Relaxed structures: Pa-3 PdSb2(110) on F-43m ZnS(110)

1 cell of PdSb2(110) on 3 of ZnS(110), with [001] along [1-1-2]; the film is strained by +1.3% and +1.3% in the plane and −1.3% along its normal. The learned potential PET-MAD placed the film on the substrate, for up to three pairs of terminations. DFT then relaxed up to 6 Å on each side of the interface, with the rest of the substrate held and the rest of the film rigid, and the same atoms of each slab alone.

The interface (12 Pd, 30 S, 24 Sb and 30 Zn atoms), relaxed in r2SCAN+rVV10:
96
Lattice="3.7975 5.3705 0 -7.595 5.3705 0 0 0 44.8" pbc="T T F"
S -3.799 4.121 6.502
S -0.002 4.121 6.502
S -3.799 9.491 6.502
Zn -1.902 3.067 7.067
Zn 1.896 3.067 7.067
Zn -1.902 8.438 7.067
Zn -3.796 5.366 8.443
Zn 0.002 5.366 8.443
Zn -3.796 10.737 8.443
S -1.898 1.343 8.544
S -5.695 6.714 8.544
S -1.898 6.714 8.544
S -3.796 4.047 10.401
S 0.001 4.047 10.401
S -3.796 9.418 10.401
Zn -1.898 2.696 10.45
Zn 1.9 2.696 10.45
Zn -1.898 8.066 10.45
Zn 0 0 12.321
S -1.899 1.343 12.321
Zn -3.798 5.37 12.321
Zn 0 5.37 12.321
S -5.696 6.713 12.321
S -1.899 6.713 12.321
Zn -1.899 2.685 14.22
Zn 1.899 2.685 14.22
S -3.797 4.028 14.22
S 0 4.028 14.22
Zn -1.899 8.056 14.22
S -3.798 9.398 14.22
Zn 0 0 16.118
S -1.899 1.343 16.118
Zn -3.798 5.37 16.118
Zn 0 5.37 16.118
S -5.696 6.713 16.118
S -1.899 6.713 16.118
Zn -1.899 2.685 18.017
Zn 1.899 2.685 18.017
S -3.797 4.028 18.017
S 0 4.028 18.017
Zn -1.899 8.056 18.017
S -3.798 9.398 18.017
Zn -0.017 0.012 19.889
S -1.905 1.357 19.91
Zn -0.005 5.395 19.881
S -5.702 6.696 19.912
S -1.903 6.728 19.927
Zn -3.791 5.356 19.959
S -3.821 9.347 21.747
Zn -1.913 2.72 21.8
Zn 1.865 2.689 21.797
S -0.006 4.035 21.752
S -3.797 4.065 21.907
Zn -1.873 8.055 21.851
Zn -0.16 0.118 23.406
Zn -0.069 5.519 23.514
S -5.685 6.586 23.622
S -1.975 1.481 23.741
S -1.956 6.794 23.766
Zn -3.723 5.249 23.974
Pd -1.264 8.159 25.687
Sb 0.248 4.263 25.793
Pd 2.616 5.406 25.816
Sb 0.919 1.566 25.97
Sb -3.652 4.735 26.639
Sb -3.628 8.749 26.683
Pd -1.297 4.131 27.93
Pd -5.007 6.757 27.926
Sb -0.869 6.847 27.942
Sb -1.832 1.481 27.974
Sb -6.529 4.76 29.045
Sb 1.115 3.44 29.073
Sb -2.735 4.087 30.204
Pd 2.485 5.454 30.208
Sb -3.633 6.777 30.224
Pd -1.315 8.152 30.226
Sb 0.103 6.117 31.334
Sb 0.095 2.091 31.369
Sb -5.585 4.138 32.492
Pd -1.314 4.114 32.485
Pd -5.115 6.797 32.485
Sb -4.641 9.453 32.484
Sb -2.781 2.151 33.646
Sb -2.778 6.101 33.682
Sb 0.979 1.45 34.646
Sb 0.157 4.181 34.732
Pd 2.473 5.485 34.709
Pd -1.366 8.122 34.798
Sb -3.807 4.8 36.012
Sb -3.717 8.854 36.086
Pd -1.374 4.036 36.849
Pd -5.291 6.823 36.894
Sb -1.877 1.415 36.999
Sb -1.169 6.659 37.055
Sb 0.679 3.065 38.139
Sb -7.166 5.408 38.324

The strained slab of Pa-3 PdSb2(110) alone (12 Pd and 24 Sb atoms), relaxed in r2SCAN+rVV10:
36
Lattice="3.7975 5.3705 0 -7.595 5.3705 0 0 0 25.6" pbc="T T F"
Sb 0.171 4.248 6.455
Pd 2.523 5.332 6.64
Sb 0.826 1.489 6.671
Pd -1.224 8.262 6.707
Sb -3.567 4.917 7.432
Sb -3.7 8.603 7.386
Sb -1.766 1.475 8.695
Pd -1.293 4.135 8.715
Pd -5.116 6.745 8.733
Sb -0.829 6.784 8.736
Sb -6.569 4.687 9.725
Sb 1.109 3.451 9.82
Pd 2.494 5.439 10.946
Sb -2.788 4.074 10.952
Sb -3.668 6.758 10.966
Pd -1.337 8.108 10.974
Sb 0.09 2.072 12.109
Sb 0.098 6.098 12.074
Sb -5.591 4.119 13.232
Pd -1.319 4.096 13.224
Pd -5.12 6.778 13.224
Sb -4.646 9.434 13.224
Sb -2.786 2.132 14.385
Sb -2.783 6.082 14.422
Sb 0.973 1.431 15.385
Pd 2.468 5.467 15.448
Sb 0.152 4.163 15.471
Pd -1.371 8.103 15.538
Sb -3.812 4.782 16.751
Sb -3.722 8.835 16.825
Pd -1.379 4.017 17.589
Pd -5.296 6.804 17.633
Sb -1.883 1.396 17.738
Sb -1.175 6.641 17.794
Sb 0.674 3.046 18.879
Sb -7.171 5.39 19.063

The interface (12 Pd, 30 S, 24 Sb and 30 Zn atoms), relaxed in r2SCAN+rVV10:
96
Lattice="3.7975 5.3705 0 -7.595 5.3705 0 0 0 46.08" pbc="T T F"
S -3.799 4.121 7.096
S -0.002 4.121 7.096
S -3.799 9.491 7.096
Zn -1.902 3.067 7.662
Zn 1.896 3.067 7.662
Zn -1.902 8.438 7.662
Zn -3.796 5.366 9.037
Zn 0.002 5.366 9.037
Zn -3.796 10.737 9.037
S -1.898 1.343 9.138
S -5.695 6.714 9.138
S -1.898 6.714 9.138
Zn -1.898 2.696 11.044
Zn 1.9 2.696 11.044
S -3.796 4.047 10.995
S 0.001 4.047 10.995
Zn -1.898 8.066 11.044
S -3.796 9.418 10.995
Zn 0 0 12.915
S -1.899 1.343 12.915
Zn -3.798 5.37 12.915
Zn 0 5.37 12.915
S -5.696 6.713 12.915
S -1.899 6.713 12.915
Zn -1.899 2.685 14.814
Zn 1.899 2.685 14.814
S -3.797 4.028 14.814
S 0 4.028 14.814
Zn -1.899 8.056 14.814
S -3.798 9.398 14.814
Zn 0 0 16.713
S -1.899 1.343 16.713
Zn -3.798 5.37 16.713
Zn 0 5.37 16.713
S -5.696 6.713 16.713
S -1.899 6.713 16.713
Zn -1.899 2.685 18.611
Zn 1.899 2.685 18.611
S -3.797 4.028 18.611
S 0 4.028 18.611
Zn -1.899 8.056 18.611
S -3.798 9.398 18.611
S -1.908 6.673 20.44
Zn -0.025 0.029 20.483
S -1.912 1.383 20.54
Zn -3.831 5.364 20.528
Zn 0.021 5.368 20.512
S -5.711 6.73 20.537
Zn -1.909 8.084 22.244
S 0.003 4.054 22.425
S -3.832 9.388 22.371
Zn 1.866 2.642 22.508
Zn -1.919 2.746 22.46
S -3.845 4.05 22.455
Zn -0.004 0.246 23.999
S -2.003 6.614 24.03
Zn 0.009 5.423 24.31
S -1.913 1.437 24.378
Zn -4.003 5.312 24.464
S -5.768 6.836 24.493
Sb -2.382 8.367 25.795
Pd -0.645 1.631 26.691
Sb -0.166 4.234 26.655
Pd -4.3 4.362 26.841
Sb 2.682 4.393 26.878
Sb -3.038 2.251 27.742
Sb -2.944 6.378 27.743
Sb 0.826 1.609 28.885
Pd -0.597 5.637 28.935
Sb -5.859 4.299 29.017
Pd -4.411 8.324 29.019
Sb -2.01 3.591 30.063
Sb 1.759 5.004 30.097
Pd -0.595 1.589 31.226
Pd -4.39 4.277 31.226
Sb -3.916 6.935 31.228
Sb -1.068 6.985 31.22
Sb -6.772 4.936 32.34
Sb 0.828 3.586 32.375
Sb -2.046 1.575 33.49
Sb -2.944 4.283 33.498
Pd -0.594 5.613 33.49
Pd -4.39 8.303 33.49
Sb -5.718 6.247 34.645
Sb -2.023 7.587 34.705
Sb -0.027 4.171 35.632
Pd -0.537 1.565 35.675
Pd -4.35 4.225 35.82
Sb 2.808 4.338 35.767
Sb -2.929 2.205 37.015
Sb -2.864 6.132 37.045
Pd -0.469 5.422 37.834
Pd -4.218 8.247 37.804
Sb 1.063 1.626 37.862
Sb -5.787 4.159 38.129
Sb -1.118 3.184 39.023

The strained slab of Pa-3 PdSb2(110) alone (12 Pd and 24 Sb atoms), relaxed in r2SCAN+rVV10:
36
Lattice="3.7975 5.3705 0 -7.595 5.3705 0 0 0 26.88" pbc="T T F"
Sb -2.67 8.337 6.758
Sb -0.251 4.219 7.77
Sb 2.678 4.441 7.88
Pd -0.744 1.679 8.001
Pd -4.621 4.386 7.985
Sb -3.178 2.307 8.746
Sb -3.039 6.368 8.829
Sb 0.82 1.744 10.04
Pd -0.654 5.666 10.005
Pd -4.466 8.406 10.12
Sb -5.987 4.394 10.164
Sb -2.097 3.613 11.079
Sb 1.696 5.069 11.185
Pd -0.64 1.647 12.316
Pd -4.435 4.335 12.315
Sb -3.96 6.994 12.318
Sb -1.113 7.044 12.309
Sb -6.817 4.995 13.43
Sb 0.783 3.645 13.465
Sb -2.09 1.634 14.579
Sb -2.989 4.342 14.587
Pd -0.639 5.671 14.58
Pd -4.435 8.361 14.58
Sb -5.762 6.306 15.735
Sb -2.068 7.646 15.794
Sb -0.072 4.23 16.721
Pd -0.582 1.623 16.764
Pd -4.395 4.284 16.91
Sb 2.764 4.397 16.856
Sb -2.974 2.264 18.105
Sb -2.909 6.191 18.135
Pd -0.514 5.481 18.923
Pd -4.263 8.306 18.894
Sb 1.018 1.684 18.952
Sb -5.832 4.218 19.219
Sb -1.163 3.243 20.113

The interface (12 Pd, 30 S, 24 Sb and 30 Zn atoms), relaxed in r2SCAN+rVV10:
96
Lattice="3.7975 5.3705 0 -7.595 5.3705 0 0 0 44.8" pbc="T T F"
S -3.799 4.121 6.841
S -0.002 4.121 6.841
S -3.799 9.491 6.841
Zn -1.902 3.067 7.406
Zn 1.896 3.067 7.406
Zn -1.902 8.438 7.406
Zn -3.796 5.366 8.781
Zn 0.002 5.366 8.781
Zn -3.796 10.737 8.781
S -1.898 1.343 8.882
S -5.695 6.714 8.882
S -1.898 6.714 8.882
S -3.796 4.047 10.739
S 0.001 4.047 10.739
S -3.796 9.418 10.739
Zn -1.898 2.696 10.789
Zn 1.9 2.696 10.789
Zn -1.898 8.066 10.789
Zn 0 0 12.659
S -1.899 1.343 12.659
Zn -3.798 5.37 12.659
Zn 0 5.37 12.659
S -5.696 6.713 12.659
S -1.899 6.713 12.659
Zn -1.899 2.685 14.558
Zn 1.899 2.685 14.558
S -3.797 4.028 14.558
S 0 4.028 14.558
Zn -1.899 8.056 14.558
S -3.798 9.398 14.558
Zn 0 0 16.457
S -1.899 1.343 16.457
Zn -3.798 5.37 16.457
Zn 0 5.37 16.457
S -5.696 6.713 16.457
S -1.899 6.713 16.457
Zn -1.899 2.685 18.355
Zn 1.899 2.685 18.355
S -3.797 4.028 18.355
S 0 4.028 18.355
Zn -1.899 8.056 18.355
S -3.798 9.398 18.355
Zn -0.029 5.402 20.206
S -5.695 6.67 20.206
S 1.893 6.682 20.209
Zn -3.779 5.36 20.286
S -1.901 6.748 20.297
Zn -3.793 10.694 20.31
Zn -1.996 2.747 22.023
S -0.033 3.944 22.007
Zn -5.68 8.034 22.051
S -3.768 9.348 22.229
S -3.817 4.121 22.274
Zn -1.849 8.021 22.276
S 1.878 6.528 23.693
Zn -0.074 5.259 23.865
S -5.758 6.728 23.955
Zn -3.757 5.521 24.228
S -1.775 6.753 24.235
Zn -3.788 10.54 24.287
Sb 1.382 3.315 25.595
Sb -1.953 1.745 26.139
Sb -4.168 4.563 26.707
Pd 3.15 4.8 26.757
Pd -0.738 7.291 26.771
Sb -1.323 4.663 26.948
Sb 0.831 1.415 27.749
Sb -3.139 8.015 27.762
Sb 1.639 4.622 29.045
Pd -4.519 6.009 28.994
Pd -0.734 3.272 29.084
Sb 0.687 7.308 29.102
Sb -2.169 9.333 30.115
Sb -2.185 5.307 30.183
Sb -0.283 1.884 31.312
Pd 3.045 4.595 31.304
Sb -5.025 7.309 31.304
Pd -0.757 7.277 31.304
Sb 0.657 5.256 32.416
Sb -3.141 3.911 32.461
Pd -4.568 5.934 33.543
Sb -3.103 9.96 33.548
Pd -0.741 3.256 33.589
Sb -2.227 7.27 33.564
Sb 1.669 6.614 34.748
Sb 1.584 2.483 34.799
Pd 3.049 4.514 35.766
Sb -4.023 4.599 35.786
Sb -1.163 4.707 35.826
Pd -0.745 7.343 35.787
Sb 0.686 1.003 37.122
Sb -2.978 8.169 37.138
Pd -0.705 3.107 37.793
Pd -4.425 6.115 37.797
Sb 1.523 4.473 37.979
Sb 0.794 7.279 37.994

The strained slab of Pa-3 PdSb2(110) alone (12 Pd and 24 Sb atoms), relaxed in r2SCAN+rVV10:
36
Lattice="3.7975 5.3705 0 -7.595 5.3705 0 0 0 25.6" pbc="T T F"
Sb 1.014 3.176 6.538
Sb 1.183 6.135 6.679
Sb -4.382 4.41 7.885
Sb -1.312 4.536 7.859
Pd 2.872 4.635 7.97
Pd -0.811 7.168 8.03
Sb 0.62 1.301 8.816
Sb -3.265 7.942 8.854
Pd -4.582 5.908 10.073
Sb 0.731 7.375 10.145
Pd -0.756 3.298 10.156
Sb 1.54 4.655 10.212
Sb -2.21 9.256 11.157
Sb -2.21 5.311 11.257
Sb -0.288 1.886 12.382
Pd 3.04 4.597 12.375
Sb -5.03 7.312 12.374
Pd -0.762 7.28 12.375
Sb -3.146 3.914 13.532
Sb 0.652 5.258 13.487
Pd -4.573 5.936 14.614
Sb -2.232 7.272 14.634
Sb -3.108 9.963 14.619
Pd -0.746 3.258 14.66
Sb 1.664 6.616 15.819
Sb 1.579 2.485 15.87
Pd 3.044 4.517 16.836
Sb -4.028 4.601 16.857
Sb -1.168 4.709 16.896
Pd -0.75 7.345 16.857
Sb 0.681 1.006 18.192
Sb -2.983 8.172 18.208
Pd -0.71 3.109 18.864
Pd -4.43 6.118 18.868
Sb 1.518 4.476 19.049
Sb 0.789 7.282 19.064
